Relaxed structures: WCrNi6

A uniaxial stress strained WCrNi6 along [010]. Positive strain is tensile. Indices refer to the conventional cell of the ordered crystal (Pmm2). The atoms and the rest of the lattice relaxed, so that the only stress is the imposed one.

WCrNi6 (Pmm2), -2% uniaxial strain along [010], spin-polarized, relaxed in PBEsol:
{"group": "Pmm2", "cell": {"a": 4.123, "b": 4.848, "c": 4.377}, "sites": [["Cr", "1d", 0.5, 0.5, 0.3152], ["Ni", "1b", 0, 0.5, 0.0041], ["Ni", "1c", 0.5, 0, 0.3285], ["Ni", "2g", 0, 0.2557, 0.5], ["Ni", "2h", 0.5, 0.2544, 0.8192], ["W", "1a", 0, 0, 0.0049]]}

WCrNi6 (Pmm2), -1% uniaxial strain along [010], spin-polarized, relaxed in PBEsol:
{"group": "Pmm2", "cell": {"a": 4.116, "b": 4.898, "c": 4.363}, "sites": [["Cr", "1d", 0.5, 0.5, 0.3162], ["Ni", "1b", 0, 0.5, 0.0033], ["Ni", "1c", 0.5, 0, 0.3293], ["Ni", "2g", 0, 0.2559, 0.4991], ["Ni", "2h", 0.5, 0.2547, 0.8202], ["W", "1a", 0, 0, 0.0039]]}

WCrNi6 (Pmm2), +1% uniaxial strain along [010], spin-polarized, relaxed in PBEsol:
{"group": "Pmm2", "cell": {"a": 4.099, "b": 4.997, "c": 4.334}, "sites": [["Cr", "1d", 0.5, 0.5, 0.3182], ["Ni", "1b", 0, 0.5, 0.0015], ["Ni", "1c", 0.5, 0, 0.3312], ["Ni", "2g", 0, 0.2562, 0.4971], ["Ni", "2h", 0.5, 0.2553, 0.8222], ["W", "1a", 0, 0, 0.0016]]}

WCrNi6 (Pmm2), +2% uniaxial strain along [010], spin-polarized, relaxed in PBEsol:
{"group": "Pmm2", "cell": {"a": 4.091, "b": 5.046, "c": 4.319}, "sites": [["Cr", "1d", 0.5, 0.5, 0.3193], ["Ni", "1b", 0, 0.5, 0.0005], ["Ni", "1c", 0.5, 0, 0.3323], ["Ni", "2g", 0, 0.2564, 0.496], ["Ni", "2h", 0.5, 0.2556, 0.8233], ["W", "1a", 0, 0, 0.0003]]}

WCrNi6 (Pmm2), +2% uniaxial strain along [010], other dimensions held, spin-polarized, relaxed in PBEsol:
{"group": "Pmm2", "cell": {"a": 4.107, "b": 5.046, "c": 4.349}, "sites": [["Cr", "1d", 0.5, 0.5, 0.3188], ["Ni", "1b", 0, 0.5, 0.001], ["Ni", "1c", 0.5, 0, 0.3312], ["Ni", "2g", 0, 0.2559, 0.4965], ["Ni", "2h", 0.5, 0.2552, 0.8229], ["W", "1a", 0, 0, 0.0012]]}
